Relaxed surfaces of Nb9O7Bi2 (I4mm)

Miller indices refer to the conventional cell with roughly a = 4.2 Å, c = 31.1 Å. A slab's termination, or an adsorbate's site, needn't be the most stable one. Unless it was free, the lattice is the bulk crystal's, which may come from another functional.

A (001) slab (2 Bi, 9 Nb and 7 O atoms, net moment 0.3 μB), relaxed in r2SCAN with the first 9 atoms held:
18
Lattice="4.2254 0 0 0 4.2254 0 0 0 27.6525" pbc="T T F"
Nb 0 0 11.834
O 2.113 0 11.838
O 0 2.113 11.838
Nb 2.113 0 13.913
Nb 0 2.113 13.913
O 2.113 2.113 13.94
Nb 0 0 16.014
O 2.113 0 16.04
O 0 2.113 16.04
Bi 0 0 7.366
Nb 2.113 2.113 7.816
Nb 2.113 0 9.699
Nb 0 2.113 9.699
O 2.113 2.113 9.958
O 2.113 2.113 17.989
Nb 2.113 0 18.142
Nb 0 2.113 18.142
Bi 0 0 20.322
